Relaxed structures: F-43m CdTe(110) on Ibam Ba2ZnAs2(010)

3 cells of CdTe(110) on 2 of Ba2ZnAs2(010), with [001] along [001]; the film is strained by +0.2% and −0.6% in the plane and +0.2% along its normal. The learned potential PET-MAD placed the film on the substrate, for up to three pairs of terminations. DFT then relaxed up to 6 Å on each side of the interface, with the rest of the substrate held and the rest of the film rigid, and the same atoms of each slab alone.

The interface (32 As, 32 Ba, 30 Cd, 30 Te and 16 Zn atoms), relaxed in r2SCAN+rVV10:
140
Lattice="6.543 0 0 0 13.7614 0 0 0 61.44" pbc="T T F"
Ba 3.272 1.462 6.953
Ba 6.541 5.43 6.951
Ba 3.272 8.343 6.953
Ba 6.541 12.31 6.951
As 0 2.061 7.402
As 3.267 4.833 7.402
As 0 8.942 7.402
As 3.267 11.714 7.402
Zn 1.639 3.448 8.847
Zn 4.907 3.45 8.848
Zn 1.639 10.329 8.847
Zn 4.907 10.33 8.848
As 3.272 2.05 10.233
As 0 4.838 10.234
As 3.272 8.931 10.233
As 0 11.719 10.234
Ba 0 1.338 10.69
Ba 3.27 5.554 10.692
Ba 0 8.219 10.69
Ba 3.27 12.435 10.692
Ba 3.272 2.097 13.636
Ba 0 4.784 13.636
Ba 3.272 8.978 13.636
Ba 0 11.664 13.636
As 0 1.385 14.059
As 3.272 5.495 14.059
As 0 8.266 14.059
As 3.272 12.376 14.059
Zn 1.636 0 15.505
Zn 4.907 0 15.505
Zn 1.636 6.881 15.505
Zn 4.907 6.881 15.505
As 3.272 1.385 16.95
As 0 5.495 16.95
As 3.272 8.266 16.95
As 0 12.376 16.95
Ba 0 2.097 17.374
Ba 3.272 4.784 17.374
Ba 0 8.978 17.374
Ba 3.272 11.664 17.374
Ba 3.272 1.343 20.355
Ba 0 5.537 20.355
Ba 3.272 8.224 20.355
Ba 0 12.418 20.355
As 0 2.055 20.778
As 3.272 4.826 20.778
As 0 8.936 20.778
As 3.272 11.706 20.778
Zn 1.636 3.44 22.223
Zn 4.907 3.44 22.223
Zn 1.636 10.321 22.223
Zn 4.907 10.321 22.223
As 3.272 2.055 23.669
As 0 4.826 23.669
As 3.272 8.936 23.669
As 0 11.706 23.669
Ba 0 1.343 24.092
Ba 3.272 5.537 24.092
Ba 0 8.224 24.092
Ba 3.272 12.418 24.092
Ba 0.037 11.567 27.003
Ba 3.336 2.095 27.101
Ba 0.063 4.739 27.051
Ba 3.297 8.889 27.089
As 3.353 12.384 27.356
As 0.046 1.421 27.485
As 3.324 5.511 27.587
As 0.018 8.27 27.581
Zn 1.658 13.684 28.795
Zn 5.017 13.68 28.866
Zn 1.606 6.809 29.011
Zn 5.045 6.783 28.978
As 0.107 12.314 30.196
As 0.083 5.359 30.32
As 3.297 1.233 30.415
As 3.211 8.275 30.461
Ba 3.257 11.568 30.511
Ba 0.121 1.936 30.82
Ba 3.41 4.868 31.017
Ba 6.508 8.932 31.027
Cd 3.454 0.263 33.017
Cd 3.294 8.927 33.198
Te 4.794 11.421 33.504
Te 5.162 6.873 33.622
Te 5.004 2.528 33.734
Cd 3.838 4.79 34.764
Te 1.827 13.694 35.592
Te 1.759 9.305 35.672
Cd 6.495 11.536 35.751
Cd 0.127 2.064 35.947
Te 1.443 4.624 35.996
Cd 0.1 7.145 35.969
Cd 3.248 0.012 38.132
Te 4.897 2.305 38.131
Cd 3.248 4.599 38.132
Te 4.897 6.892 38.131
Cd 3.248 9.186 38.132
Te 4.897 11.479 38.131
Te 1.625 0.012 40.444
Cd 6.519 2.306 40.445
Te 1.625 4.599 40.444
Cd 6.519 6.893 40.445
Te 1.625 9.186 40.444
Cd 6.519 11.48 40.445
Cd 3.248 0.012 42.757
Te 4.897 2.305 42.756
Cd 3.248 4.599 42.757
Te 4.897 6.892 42.756
Cd 3.248 9.186 42.757
Te 4.897 11.479 42.756
Te 1.625 0.012 45.069
Cd 6.519 2.306 45.07
Te 1.625 4.599 45.069
Cd 6.519 6.893 45.07
Te 1.625 9.186 45.069
Cd 6.519 11.48 45.07
Cd 3.248 0.012 47.383
Te 4.897 2.305 47.382
Cd 3.248 4.599 47.383
Te 4.897 6.892 47.382
Cd 3.248 9.186 47.383
Te 4.897 11.479 47.382
Te 1.625 0.012 49.694
Cd 6.519 2.306 49.695
Te 1.625 4.599 49.694
Cd 6.519 6.893 49.695
Te 1.625 9.186 49.694
Cd 6.519 11.48 49.695
Te 4.838 2.32 51.957
Te 4.838 6.907 51.957
Te 4.838 11.494 51.957
Cd 3.177 0.028 52.093
Cd 3.177 4.615 52.093
Cd 3.177 9.202 52.093
Cd 0.448 2.322 53.699
Cd 0.448 6.91 53.699
Cd 0.448 11.497 53.699
Te 1.769 0.028 54.516
Te 1.769 4.615 54.516
Te 1.769 9.202 54.516

The strained slab of F-43m CdTe(110) alone (30 Cd and 30 Te atoms), relaxed in r2SCAN+rVV10:
60
Lattice="6.543 0 0 0 13.7614 0 0 0 34.56" pbc="T T F"
Te 5.053 2.299 6.679
Te 5.054 6.884 6.678
Te 5.052 11.473 6.68
Cd 3.731 0.007 7.495
Cd 3.731 4.593 7.496
Cd 3.732 9.179 7.495
Cd 6.461 2.298 9.1
Cd 6.461 6.885 9.1
Cd 6.462 11.473 9.101
Te 1.578 0.003 9.237
Te 1.577 4.59 9.238
Te 1.577 9.177 9.237
Te 4.908 2.282 11.497
Cd 3.259 4.576 11.498
Te 4.908 6.87 11.497
Cd 3.259 9.164 11.498
Te 4.908 11.457 11.497
Cd 3.259 13.751 11.498
Cd 6.53 2.283 13.811
Te 1.636 4.576 13.81
Cd 6.53 6.87 13.811
Te 1.636 9.163 13.81
Cd 6.53 11.457 13.811
Te 1.636 13.75 13.81
Te 4.908 2.282 16.122
Cd 3.259 4.576 16.124
Te 4.908 6.87 16.122
Cd 3.259 9.164 16.124
Te 4.908 11.457 16.122
Cd 3.259 13.751 16.124
Cd 6.53 2.283 18.436
Te 1.636 4.576 18.435
Cd 6.53 6.87 18.436
Te 1.636 9.163 18.435
Cd 6.53 11.457 18.436
Te 1.636 13.75 18.435
Te 4.908 2.282 20.748
Cd 3.259 4.576 20.749
Te 4.908 6.87 20.748
Cd 3.259 9.164 20.749
Te 4.908 11.457 20.748
Cd 3.259 13.751 20.749
Cd 6.53 2.283 23.061
Te 1.636 4.576 23.06
Cd 6.53 6.87 23.061
Te 1.636 9.163 23.06
Cd 6.53 11.457 23.061
Te 1.636 13.75 23.06
Te 4.849 2.297 25.323
Te 4.849 6.885 25.323
Te 4.849 11.472 25.323
Cd 3.188 0.005 25.459
Cd 3.188 4.593 25.459
Cd 3.188 9.18 25.459
Cd 0.459 2.3 27.065
Cd 0.459 6.887 27.065
Cd 0.459 11.474 27.065
Te 1.78 0.005 27.882
Te 1.78 4.592 27.882
Te 1.78 9.179 27.882
